Relaxed structures from a DFT study of Al on Hf's site in a stack of monoclinic HfO2(010) between TiN(001) electrodes

They can include metastable forms and reference structures, such as a clean host or a free molecule. Learned potentials proposed many of the starting structures, and made any amorphous part.

A periodic cell (AlHf55N60O112Ti60), relaxed in r2SCAN:
288
Lattice="10.59 0 0 3.6134 10.0883 0 0.1023 0.1834 29.9502" pbc="T T T"
Ti 3.268 1.394 0.036
N 10.039 4.487 0.004
Ti 8.003 4.905 0.034
N 5.934 5.313 0.027
Ti 3.868 5.815 0.002
N 12.393 6.167 0.031
Ti 10.369 6.586 -0.001
Ti 6.259 7.415 0.032
Ti 8.624 9.108 0.013
N 6.552 9.487 0.024
N 9.388 0.255 0.071
Ti 7.348 0.672 0.061
N 5.283 1.097 0.073
Ti 9.676 2.371 0.08
Ti 5.682 3.188 0.065
Ti 12.043 4.126 0.072
N 10.684 8.676 0.074
Ti 4.451 9.846 0.076
Ti 12.668 8.262 0.171
N 7.347 0.694 2.147
N 3.236 1.522 2.094
Ti 1.18 1.94 2.1
N 9.715 2.384 2.127
Ti 7.665 2.806 2.132
N 5.609 3.212 2.114
Ti 3.553 3.644 2.08
N 1.494 4.048 2.115
Ti 10.035 4.493 2.122
N 7.976 4.901 2.113
Ti 5.924 5.321 2.116
N 3.866 5.733 2.099
Ti 12.389 6.138 2.15
N 10.34 6.58 2.134
Ti 8.287 6.997 2.122
N 6.241 7.404 2.11
Ti 4.195 7.816 2.102
N 12.706 8.257 2.137
N 8.592 9.092 2.138
Ti 6.554 9.499 2.134
N 4.482 9.927 2.124
Ti 9.398 0.293 2.162
Ti 5.286 1.096 2.161
Ti 10.625 8.673 2.175
N 9.397 0.277 4.244
Ti 3.23 1.539 4.217
N 1.178 1.955 4.208
Ti 9.71 2.381 4.231
N 7.654 2.802 4.243
Ti 5.599 3.228 4.202
N 3.545 3.634 4.213
Ti 1.486 4.063 4.214
N 5.914 5.315 4.238
Ti 3.865 5.731 4.24
Ti 6.228 7.407 4.249
N 4.172 7.834 4.216
N 6.535 9.519 4.246
Ti 4.478 9.935 4.222
Ti 7.346 0.702 4.271
N 5.286 1.119 4.25
N 10.023 4.482 4.253
Ti 7.969 4.902 4.256
N 12.393 6.158 4.252
Ti 10.33 6.582 4.289
N 8.281 6.998 4.259
Ti 12.7 8.262 4.254
N 10.645 8.686 4.275
Ti 8.595 9.088 4.273
Ti 9.41 0.288 6.335
Ti 5.277 1.15 6.336
N 3.226 1.542 6.345
Ti 1.189 1.978 6.298
N 9.705 2.382 6.335
Ti 7.628 2.814 6.35
Ti 3.542 3.629 6.322
N 3.852 5.736 6.346
Ti 4.175 7.836 6.321
N 12.704 8.268 6.347
N 4.479 9.947 6.325
N 7.342 0.709 6.38
N 5.585 3.224 6.384
N 1.485 4.066 6.359
Ti 10.011 4.481 6.398
N 7.953 4.897 6.369
Ti 5.9 5.296 6.36
Ti 12.386 6.155 6.365
N 10.333 6.583 6.372
Ti 8.277 6.992 6.406
N 6.22 7.412 6.353
Ti 10.629 8.691 6.402
N 8.587 9.116 6.367
Ti 6.537 9.526 6.367
Ti 7.35 0.823 8.441
N 1.18 1.976 8.374
Ti 9.758 2.317 8.389
N 3.503 3.642 8.407
Ti 1.517 4.026 8.444
Ti 7.864 4.804 8.422
Ti 3.864 5.731 8.421
Ti 10.361 6.573 8.399
Ti 6.147 7.403 8.413
N 4.167 7.849 8.389
Ti 12.779 8.311 8.391
Ti 8.57 9.209 8.387
Ti 4.473 9.964 8.382
N 9.424 0.282 8.486
N 5.281 1.131 8.465
Ti 3.193 1.601 8.45
N 7.615 2.809 8.465
N 12.39 6.202 8.541
Ti 5.499 3.169 8.647
N 9.986 4.472 8.564
N 5.88 5.294 8.584
N 8.294 6.997 8.569
N 10.622 8.717 8.552
N 6.531 9.524 8.551
O 4.48 9.92 10.45
O 7.673 0.649 10.543
O 3.127 1.46 10.486
O 9.868 2.275 10.47
O 3.854 5.799 10.475
O 6.323 7.42 10.499
O 12.607 8.35 10.544
O 5.074 3.288 10.623
O 11.94 4.359 10.553
O 7.892 4.959 10.605
O 10.362 6.656 10.676
Hf 10.611 8.944 10.718
O 8.544 9.023 10.714
Hf 9.944 4.184 10.757
Hf 8.235 6.94 10.757
Hf 6.407 9.611 10.771
Hf 12.595 6.262 10.892
Hf 9.666 0.337 11.133
Hf 5.622 5.136 11.262
Al 3.494 2.67 11.728
O 5.318 6.576 12.639
O 1.865 2.647 12.68
O 4.136 4.117 12.779
O 9.774 4.171 12.805
O 3.361 9.049 12.845
O 10.997 9.005 12.784
O 6.303 9.327 12.832
O 9.393 1.365 12.908
O 4.369 1.557 12.885
O 6.796 4.198 12.902
O 12.587 6.163 12.893
O 8.546 6.797 12.879
Hf 10.878 2.689 13.777
Hf 4.847 8.02 13.767
Hf 5.519 2.96 13.91
Hf 9.975 7.775 13.989
Hf 8.29 4.961 14.122
Hf 3.814 0.182 14.288
Hf 2.948 5.115 14.258
Hf 12.773 9.945 14.279
O 10.848 1.004 14.942
O 5.614 1.14 14.943
O 10.03 6.063 14.92
O 4.521 6.21 15.008
O 1.56 3.76 15.208
O 8.656 8.774 15.165
O 6.041 8.815 15.345
O 4.264 3.677 15.391
O 6.885 3.716 15.365
O 9.495 3.658 15.36
O 11.317 8.701 15.367
O 3.388 8.691 15.463
O 7.343 6.199 15.592
O 8.245 1.098 15.725
O 2.885 1.196 15.681
O 12.627 6.143 15.805
Hf 6.537 0.102 16.41
Hf 10.933 5.061 16.418
Hf 5.632 5.162 16.374
Hf 4.779 10.123 16.461
Hf 8.232 2.844 16.838
Hf 7.369 7.865 16.81
Hf 2.925 2.877 16.869
Hf 12.673 7.848 16.896
O 1.194 1.813 17.502
O 6.507 1.788 17.537
O 10.908 6.816 17.528
O 5.672 6.86 17.51
O 8.803 9.256 17.784
O 9.643 4.224 17.891
O 4.354 4.262 17.882
O 3.515 9.288 17.938
O 1.71 4.236 17.956
O 6.997 4.252 17.963
O 6.176 9.289 17.956
O 11.452 9.27 17.994
O 3.848 1.808 18.311
O 8.28 6.828 18.314
O 9.123 1.79 18.352
O 3 6.837 18.38
Hf 5.59 2.88 19
Hf 10.857 2.852 19.011
Hf 4.736 7.897 19.028
Hf 10.007 7.89 18.99
Hf 8.274 5.086 19.442
Hf 7.439 10.162 19.424
Hf 2.999 5.103 19.46
Hf 12.718 10.156 19.455
O 5.567 1.13 20.101
O 10.851 1.122 20.088
O 4.734 6.153 20.099
O 10.006 6.167 20.109
O 1.566 3.728 20.461
O 6.865 3.709 20.481
O 5.995 8.788 20.459
O 8.644 8.78 20.53
O 11.281 8.766 20.5
O 4.223 3.721 20.573
O 9.501 3.704 20.556
O 3.356 8.769 20.565
O 2.922 1.123 20.905
O 7.341 6.169 20.891
O 8.206 1.117 20.974
O 12.684 6.171 20.95
Hf 5.648 5.112 21.605
Hf 10.929 5.117 21.576
Hf 4.769 10.213 21.591
Hf 10.073 10.188 21.609
Hf 2.928 2.825 22.043
Hf 7.346 7.891 21.987
Hf 12.657 7.917 22.026
Hf 8.255 2.832 22.107
O 1.186 1.844 22.683
O 10.958 6.811 22.746
O 5.608 6.862 22.7
O 6.489 1.775 22.824
O 9.631 4.328 23.026
O 1.774 4.235 23.098
O 6.969 4.224 23.107
O 4.344 4.263 23.107
O 6.156 9.314 23.069
O 8.759 9.323 23.082
O 11.435 9.285 23.125
O 3.474 9.383 23.054
O 8.279 6.843 23.43
O 9.296 1.813 23.55
O 3.764 1.812 23.604
O 2.978 6.947 23.588
Hf 10.9 3.034 24.211
Hf 9.967 7.889 24.166
Hf 4.733 8.087 24.16
Hf 5.487 2.883 24.27
Hf 3.015 5.195 24.545
Hf 8.184 5.141 24.596
Hf 7.364 10.056 24.627
Hf 12.634 10.095 24.657
O 5.216 1.236 25.532
O 11.87 4.796 25.46
O 4.744 6.543 25.525
O 0.911 1.835 25.648
O 9.379 3.773 25.626
O 6.8 3.912 25.61
O 9.628 6.341 25.584
O 8.577 8.705 25.591
O 11.165 8.87 25.575
O 5.876 9.062 25.612
O 4.141 3.946 25.723
O 3.312 8.851 25.689
O 7.993 1.337 25.777
Hf 10.015 10.14 26.631
Hf 6.027 5.436 26.915
Hf 10.521 4.87 27.041
Hf 7.905 2.864 27.222
Hf 8.485 7.273 27.235
Hf 4.558 8.133 27.227
Hf 1.149 1.833 27.638
O 8.118 5.07 27.735
O 3.171 1.828 27.814
Hf 3.706 3.754 27.777
O 4.107 5.936 27.849
O 6.426 7.365 27.755
O 9.865 2.812 27.892
O 5.821 3.526 27.897
O 1.629 4.049 27.889
O 10.37 6.659 27.935
O 4.483 9.994 27.939
O 8.889 9.166 27.985
O 7.313 1.091 28.065
N 4.257 8.009 29.763
N 1.263 2.081 29.899
N 7.784 2.992 29.906
N 3.665 3.809 29.894
N 8.396 7.172 29.883

A periodic cell (AlHf55N60O112Ti60), relaxed in r2SCAN:
288
Lattice="10.59 0 0 3.6134 10.0883 0 0.1023 0.1834 29.9502" pbc="T T T"
Ti 3.296 1.397 0.032
Ti 8.032 4.911 0.03
N 5.962 5.318 0.021
Ti 3.896 5.821 0
N 12.423 6.172 0.028
Ti 6.287 7.421 0.029
Ti 8.653 9.112 0.015
N 6.582 9.492 0.021
N 9.418 0.26 0.07
Ti 7.38 0.673 0.054
N 5.312 1.102 0.072
Ti 9.704 2.375 0.077
Ti 5.71 3.19 0.061
Ti 1.482 4.13 0.07
N 10.714 8.68 0.07
Ti 4.484 9.851 0.076
Ti 12.7 8.267 0.169
N 7.382 0.698 2.143
N 3.271 1.527 2.092
Ti 1.216 1.945 2.098
N 9.752 2.389 2.124
Ti 7.702 2.811 2.127
N 5.645 3.217 2.102
Ti 3.586 3.649 2.075
N 1.529 4.053 2.115
Ti 10.071 4.5 2.116
N 8.011 4.906 2.107
Ti 5.96 5.327 2.113
N 3.901 5.739 2.095
Ti 12.424 6.143 2.147
N 10.376 6.585 2.131
Ti 8.322 7.001 2.118
N 6.276 7.41 2.108
Ti 4.23 7.822 2.1
N 12.742 8.262 2.136
N 8.628 9.097 2.137
Ti 6.589 9.505 2.131
N 4.518 9.933 2.123
Ti 9.433 0.297 2.161
Ti 5.321 1.101 2.159
Ti 10.661 8.677 2.173
N 9.439 0.282 4.243
N 5.328 1.125 4.246
Ti 3.271 1.546 4.219
N 1.22 1.961 4.209
Ti 9.755 2.387 4.228
N 7.697 2.808 4.235
Ti 5.642 3.235 4.183
N 3.588 3.639 4.21
Ti 1.529 4.068 4.215
N 5.958 5.321 4.229
Ti 3.907 5.736 4.24
Ti 6.27 7.416 4.248
N 4.213 7.841 4.216
N 6.577 9.526 4.248
Ti 4.521 9.942 4.221
Ti 7.389 0.706 4.271
N 10.067 4.487 4.251
Ti 8.012 4.909 4.251
N 12.434 6.163 4.25
Ti 10.371 6.587 4.286
N 8.324 7.005 4.256
Ti 12.741 8.268 4.255
N 10.686 8.691 4.275
Ti 8.635 9.093 4.269
Ti 9.458 0.294 6.336
Ti 5.326 1.163 6.328
N 3.276 1.55 6.346
Ti 1.239 1.985 6.302
N 9.754 2.388 6.335
Ti 7.673 2.823 6.337
Ti 3.601 3.631 6.32
Ti 5.951 5.299 6.345
N 3.901 5.742 6.337
Ti 4.222 7.844 6.322
N 12.75 8.274 6.348
N 4.527 9.954 6.328
N 7.391 0.715 6.376
N 5.638 3.231 6.355
N 1.539 4.068 6.36
Ti 10.062 4.485 6.399
N 8.004 4.905 6.359
Ti 12.432 6.16 6.366
N 10.381 6.588 6.37
Ti 8.325 7.002 6.406
N 6.267 7.418 6.351
Ti 10.675 8.695 6.404
N 8.634 9.127 6.368
Ti 6.584 9.534 6.377
Ti 7.401 0.827 8.432
Ti 3.256 1.621 8.448
N 1.233 1.981 8.379
Ti 9.808 2.326 8.392
N 7.675 2.817 8.443
N 3.576 3.643 8.411
Ti 1.563 4.029 8.442
Ti 7.935 4.814 8.409
Ti 3.908 5.722 8.402
Ti 10.419 6.574 8.397
Ti 6.194 7.415 8.405
N 4.217 7.854 8.392
Ti 12.83 8.315 8.393
Ti 8.621 9.216 8.39
Ti 4.52 9.975 8.39
N 9.474 0.287 8.488
N 5.335 1.146 8.459
N 10.047 4.475 8.581
N 5.943 5.313 8.552
N 12.44 6.199 8.552
N 8.344 7.01 8.561
N 10.672 8.721 8.557
N 6.581 9.534 8.571
Ti 5.593 3.185 8.733
O 3.887 5.76 10.433
O 7.72 0.65 10.546
O 3.161 1.508 10.51
O 9.901 2.28 10.479
O 6.366 7.379 10.53
O 4.526 9.924 10.461
O 5.432 3.357 10.553
O 12.011 4.327 10.611
O 7.965 4.974 10.596
O 12.655 8.354 10.559
O 10.421 6.647 10.693
Hf 8.308 6.949 10.724
Hf 10.665 8.949 10.719
O 8.589 9.035 10.724
Hf 9.996 4.183 10.78
Hf 6.456 9.626 10.765
Hf 12.646 6.259 10.893
Hf 9.708 0.355 11.154
Hf 5.691 5.239 11.191
Al 3.123 2.588 11.896
O 5.116 6.568 12.614
O 1.563 2.424 12.68
O 3.9 4.01 12.75
O 9.669 4.175 12.814
O 10.99 9 12.81
O 3.339 9.12 12.847
O 6.277 9.276 12.829
O 9.254 1.368 12.934
O 4.202 1.535 12.914
O 6.652 4.298 12.915
O 12.547 6.215 12.899
O 8.492 6.808 12.873
Hf 4.784 8.032 13.756
Hf 10.67 2.664 13.856
Hf 5.4 2.962 13.865
Hf 9.922 7.768 13.986
Hf 8.198 4.982 14.118
Hf 3.741 0.146 14.312
Hf 2.901 5.164 14.265
Hf 12.665 9.915 14.274
O 5.541 1.137 14.913
O 9.966 6.063 14.92
O 10.708 0.998 15.009
O 4.479 6.217 15.023
O 1.491 3.769 15.179
O 8.601 8.76 15.179
O 6.805 3.701 15.338
O 4.198 3.684 15.374
O 9.402 3.676 15.378
O 3.313 8.665 15.446
O 11.241 8.69 15.386
O 5.974 8.809 15.354
O 7.283 6.197 15.595
O 8.154 1.092 15.717
O 2.802 1.189 15.681
O 12.563 6.146 15.813
Hf 6.458 0.102 16.402
Hf 5.578 5.145 16.371
Hf 10.874 5.063 16.419
Hf 4.707 10.115 16.466
Hf 8.153 2.834 16.841
Hf 7.308 7.856 16.824
Hf 2.859 2.872 16.859
Hf 12.612 7.85 16.905
O 1.138 1.809 17.507
O 6.431 1.785 17.53
O 5.621 6.846 17.52
O 10.853 6.811 17.536
O 8.739 9.255 17.791
O 1.653 4.233 17.948
O 9.586 4.219 17.894
O 4.296 4.255 17.873
O 3.453 9.28 17.934
O 6.94 4.246 17.957
O 6.114 9.281 17.962
O 11.388 9.274 17.997
O 3.787 1.806 18.305
O 9.064 1.785 18.346
O 8.231 6.822 18.316
O 2.948 6.833 18.381
Hf 5.529 2.879 19.003
Hf 10.803 2.851 19.011
Hf 4.685 7.89 19.032
Hf 9.954 7.892 18.995
Hf 8.228 5.079 19.441
Hf 7.388 10.159 19.42
Hf 2.949 5.098 19.456
Hf 12.665 10.153 19.455
O 5.517 1.13 20.1
O 10.799 1.12 20.087
O 4.687 6.147 20.099
O 9.958 6.165 20.112
O 1.52 3.727 20.454
O 6.82 3.709 20.475
O 5.95 8.785 20.461
O 8.599 8.781 20.529
O 11.237 8.765 20.501
O 4.178 3.719 20.568
O 9.456 3.702 20.558
O 3.31 8.767 20.562
O 2.877 1.123 20.901
O 7.301 6.17 20.89
O 12.644 6.169 20.948
O 8.161 1.119 20.971
Hf 5.612 5.112 21.603
Hf 10.891 5.118 21.573
Hf 4.729 10.213 21.587
Hf 10.032 10.191 21.608
Hf 2.895 2.821 22.044
Hf 7.309 7.891 21.989
Hf 12.621 7.914 22.028
Hf 8.222 2.829 22.112
O 1.155 1.843 22.681
O 10.927 6.811 22.745
O 5.574 6.863 22.697
O 6.459 1.777 22.823
O 9.604 4.328 23.027
O 1.747 4.236 23.094
O 6.943 4.228 23.105
O 4.317 4.263 23.103
O 6.125 9.318 23.069
O 8.727 9.326 23.081
O 11.403 9.286 23.121
O 3.443 9.381 23.051
O 8.251 6.847 23.43
O 9.273 1.814 23.546
O 3.74 1.815 23.601
O 2.949 6.95 23.592
Hf 10.881 3.035 24.212
Hf 9.942 7.894 24.166
Hf 4.708 8.091 24.161
Hf 5.465 2.892 24.273
Hf 2.997 5.194 24.541
Hf 8.173 5.142 24.594
Hf 7.345 10.06 24.625
Hf 12.614 10.092 24.653
O 5.2 1.241 25.526
O 11.856 4.795 25.456
O 4.74 6.546 25.523
O 0.921 1.842 25.643
O 9.372 3.773 25.627
O 6.794 3.917 25.608
O 9.619 6.344 25.579
O 8.561 8.713 25.594
O 11.148 8.874 25.572
O 5.862 9.06 25.611
O 4.131 3.949 25.717
O 3.301 8.859 25.691
O 7.981 1.343 25.769
Hf 10.008 10.152 26.627
Hf 6.036 5.443 26.918
Hf 10.523 4.87 27.047
Hf 7.914 2.868 27.22
Hf 8.497 7.277 27.238
Hf 4.567 8.138 27.225
Hf 1.166 1.838 27.633
O 8.135 5.074 27.732
O 3.19 1.831 27.809
Hf 3.719 3.758 27.778
O 4.124 5.942 27.85
O 6.439 7.373 27.753
O 9.881 2.813 27.887
O 5.837 3.528 27.892
O 1.645 4.054 27.883
O 10.389 6.663 27.928
O 4.503 9.999 27.938
O 8.905 9.168 27.986
O 7.33 1.09 28.061
N 4.286 8.014 29.764
N 1.292 2.086 29.896
N 7.812 2.995 29.899
N 3.692 3.813 29.892
N 10.17 4.675 29.946
Ti 10.502 6.775 29.945
N 8.423 7.176 29.877

A periodic cell (AlHf55N60O112Ti60), relaxed in r2SCAN:
288
Lattice="10.59 0 0 3.6134 10.0883 0 0.1023 0.1834 29.9502" pbc="T T T"
Ti 3.299 1.382 0.032
N 10.07 4.475 0.003
Ti 8.032 4.893 0.03
N 5.965 5.299 0.025
Ti 3.9 5.803 0.002
N 12.425 6.154 0.031
Ti 6.289 7.405 0.03
Ti 8.657 9.094 0.013
N 6.584 9.475 0.025
N 9.421 0.241 0.071
Ti 7.383 0.658 0.055
N 5.314 1.085 0.072
Ti 9.707 2.357 0.077
Ti 5.711 3.173 0.059
Ti 1.484 4.11 0.072
N 10.717 8.661 0.074
Ti 4.483 9.835 0.075
Ti 12.703 8.247 0.172
N 7.384 0.677 2.145
N 3.274 1.506 2.093
Ti 1.218 1.925 2.099
N 9.753 2.368 2.125
Ti 7.702 2.79 2.13
N 5.647 3.196 2.113
Ti 3.591 3.627 2.078
N 1.531 4.031 2.115
Ti 10.072 4.476 2.122
N 8.014 4.885 2.108
Ti 5.961 5.305 2.115
N 3.903 5.717 2.097
Ti 12.426 6.121 2.148
N 10.378 6.563 2.131
Ti 8.323 6.982 2.121
N 6.278 7.389 2.108
Ti 4.234 7.8 2.104
N 12.744 8.24 2.138
N 8.63 9.076 2.137
Ti 6.593 9.483 2.134
N 4.52 9.911 2.123
Ti 9.435 0.278 2.161
Ti 5.324 1.081 2.159
Ti 10.663 8.656 2.175
N 9.442 0.257 4.243
N 5.331 1.098 4.246
Ti 3.273 1.52 4.218
N 1.223 1.936 4.209
Ti 9.756 2.36 4.228
N 7.701 2.782 4.237
Ti 5.644 3.209 4.212
N 3.588 3.615 4.21
Ti 1.532 4.042 4.212
N 5.959 5.296 4.229
Ti 3.908 5.712 4.235
Ti 6.272 7.39 4.245
N 4.215 7.815 4.217
N 6.58 9.5 4.245
Ti 4.521 9.915 4.222
Ti 7.392 0.681 4.265
N 10.069 4.462 4.252
Ti 8.014 4.884 4.25
N 12.437 6.137 4.251
Ti 10.376 6.563 4.287
N 8.326 6.98 4.255
Ti 12.744 8.242 4.253
N 10.689 8.666 4.275
Ti 8.64 9.069 4.27
Ti 9.46 0.262 6.334
Ti 5.33 1.117 6.333
N 3.277 1.519 6.34
Ti 1.236 1.954 6.301
N 9.759 2.357 6.335
Ti 7.692 2.787 6.34
Ti 3.584 3.606 6.32
Ti 5.954 5.287 6.346
N 3.902 5.713 6.338
N 6.271 7.392 6.347
Ti 4.221 7.814 6.322
N 12.752 8.244 6.35
N 4.529 9.922 6.325
N 7.395 0.685 6.378
N 5.639 3.202 6.37
N 1.535 4.04 6.363
Ti 10.067 4.456 6.393
N 8.008 4.876 6.359
Ti 12.434 6.131 6.367
N 10.385 6.56 6.371
Ti 8.333 6.973 6.401
Ti 10.681 8.668 6.401
N 8.638 9.092 6.366
Ti 6.586 9.502 6.37
Ti 7.412 0.793 8.442
Ti 3.254 1.578 8.428
N 1.237 1.945 8.379
Ti 9.806 2.294 8.395
N 3.565 3.611 8.411
Ti 7.939 4.785 8.408
Ti 3.913 5.693 8.409
Ti 10.421 6.543 8.399
Ti 6.2 7.367 8.4
N 4.22 7.819 8.393
Ti 12.829 8.284 8.399
Ti 8.631 9.19 8.39
Ti 4.521 9.941 8.383
N 9.477 0.255 8.48
N 5.34 1.11 8.458
N 7.69 2.783 8.452
Ti 5.601 3.164 8.53
Ti 1.566 3.989 8.454
N 5.946 5.285 8.539
N 12.444 6.162 8.545
N 10.048 4.444 8.572
N 8.349 6.974 8.552
N 10.678 8.691 8.559
N 6.584 9.493 8.558
O 3.9 5.709 10.438
O 3.197 1.449 10.504
O 9.938 2.237 10.489
O 6.373 7.327 10.526
O 4.532 9.891 10.457
O 7.74 0.621 10.552
O 5.35 3.323 10.558
O 11.973 4.298 10.616
O 7.961 4.94 10.592
O 12.657 8.319 10.568
O 10.427 6.626 10.673
Hf 8.329 6.918 10.73
Hf 10.672 8.925 10.748
O 8.595 8.995 10.686
Hf 9.981 4.143 10.799
Hf 6.451 9.569 10.758
Hf 12.648 6.21 10.89
Hf 9.723 0.309 11.176
Hf 5.714 5.241 11.235
Al 4.058 2.578 11.497
O 5.127 6.527 12.631
O 4.708 1.472 12.737
O 4.018 3.925 12.765
O 9.849 4.104 12.838
O 8.528 6.752 12.846
O 10.966 8.995 12.821
O 6.339 9.162 12.785
O 9.388 1.351 12.937
O 6.755 4.274 12.914
O 12.636 6.157 12.87
O 3.346 9.101 12.879
O 1.97 1.737 13.307
Hf 4.795 8.02 13.778
Hf 10.853 2.561 13.904
Hf 5.497 2.984 13.963
Hf 9.82 7.851 14.029
Hf 3.427 0.51 14.093
Hf 8.292 4.97 14.129
Hf 2.967 5.162 14.278
Hf 12.648 9.931 14.314
O 9.967 6.114 14.928
O 4.503 6.261 15.042
O 5.283 1.268 15.083
O 10.553 1.073 15.199
O 1.537 3.785 15.167
O 8.549 8.845 15.188
O 5.917 8.9 15.325
O 4.226 3.746 15.415
O 9.469 3.663 15.376
O 6.863 3.758 15.371
O 11.2 8.728 15.401
O 3.284 8.693 15.461
O 7.998 1.161 15.598
O 7.3 6.243 15.569
O 2.756 1.2 15.838
O 12.576 6.165 15.786
Hf 6.347 0.155 16.36
Hf 10.893 5.077 16.402
Hf 5.616 5.195 16.402
Hf 4.7 10.148 16.528
Hf 8.172 2.834 16.84
Hf 7.309 7.945 16.765
Hf 2.884 2.895 16.909
Hf 12.595 7.864 16.911
O 10.859 6.816 17.535
O 5.63 6.896 17.51
O 1.156 1.84 17.59
O 6.457 1.803 17.569
O 8.724 9.296 17.813
O 9.596 4.239 17.892
O 4.327 4.288 17.912
O 1.663 4.272 17.953
O 6.964 4.268 17.956
O 3.444 9.289 17.968
O 6.108 9.307 17.982
O 11.379 9.288 18
O 9.084 1.78 18.321
O 8.231 6.866 18.284
O 3.806 1.843 18.356
O 2.954 6.847 18.38
Hf 5.55 2.897 19.018
Hf 10.797 2.882 19.027
Hf 4.691 7.905 19.038
Hf 9.951 7.92 18.975
Hf 8.234 5.129 19.424
Hf 7.39 10.178 19.435
Hf 2.957 5.119 19.462
Hf 12.655 10.162 19.456
O 5.511 1.153 20.133
O 10.771 1.152 20.122
O 4.69 6.171 20.111
O 9.961 6.196 20.108
O 1.522 3.749 20.466
O 6.827 3.738 20.483
O 5.947 8.805 20.477
O 8.6 8.799 20.541
O 11.235 8.782 20.511
O 4.182 3.745 20.593
O 9.447 3.739 20.564
O 3.308 8.785 20.575
O 2.866 1.142 20.913
O 7.299 6.197 20.888
O 8.148 1.143 20.968
O 12.642 6.189 20.955
Hf 1.108 0.146 21.589
Hf 5.615 5.128 21.608
Hf 10.888 5.142 21.571
Hf 10.032 10.203 21.613
Hf 2.897 2.839 22.05
Hf 7.309 7.909 21.994
Hf 12.621 7.931 22.029
Hf 8.222 2.848 22.107
O 1.159 1.859 22.698
O 5.577 6.876 22.71
O 6.463 1.79 22.836
O 10.925 6.825 22.753
O 9.61 4.342 23.038
O 6.946 4.242 23.11
O 1.75 4.254 23.102
O 4.323 4.277 23.12
O 6.124 9.333 23.082
O 8.728 9.339 23.095
O 11.405 9.299 23.132
O 3.443 9.396 23.063
O 8.251 6.859 23.438
O 9.273 1.826 23.548
O 3.742 1.827 23.611
O 2.951 6.962 23.598
Hf 10.884 3.042 24.208
Hf 9.942 7.904 24.17
Hf 4.709 8.102 24.159
Hf 5.47 2.896 24.274
Hf 3.001 5.207 24.544
Hf 8.177 5.148 24.594
Hf 7.345 10.07 24.631
Hf 12.615 10.102 24.652
O 5.198 1.248 25.537
O 11.863 4.8 25.468
O 4.742 6.559 25.534
O 0.919 1.845 25.646
O 9.372 3.775 25.636
O 6.798 3.921 25.611
O 9.623 6.347 25.586
O 8.56 8.717 25.604
O 11.149 8.88 25.58
O 5.863 9.061 25.623
O 4.137 3.963 25.73
O 3.299 8.866 25.698
O 7.973 1.35 25.769
Hf 10.006 10.153 26.631
Hf 6.035 5.436 26.92
Hf 10.528 4.865 27.044
Hf 7.917 2.864 27.217
Hf 8.497 7.27 27.235
Hf 4.573 8.137 27.21
Hf 1.166 1.83 27.628
O 8.134 5.067 27.741
O 3.191 1.82 27.814
Hf 3.721 3.748 27.775
O 6.441 7.364 27.762
O 9.882 2.801 27.892
O 5.84 3.516 27.897
O 1.646 4.04 27.89
O 4.124 5.931 27.859
O 10.389 6.653 27.936
O 4.505 9.991 27.945
O 8.91 9.158 27.994
O 7.34 1.081 28.065
N 4.288 7.999 29.777
N 1.294 2.07 29.9
N 7.813 2.98 29.906
N 3.695 3.796 29.895
Ti 10.504 6.758 29.944
N 8.426 7.16 29.885
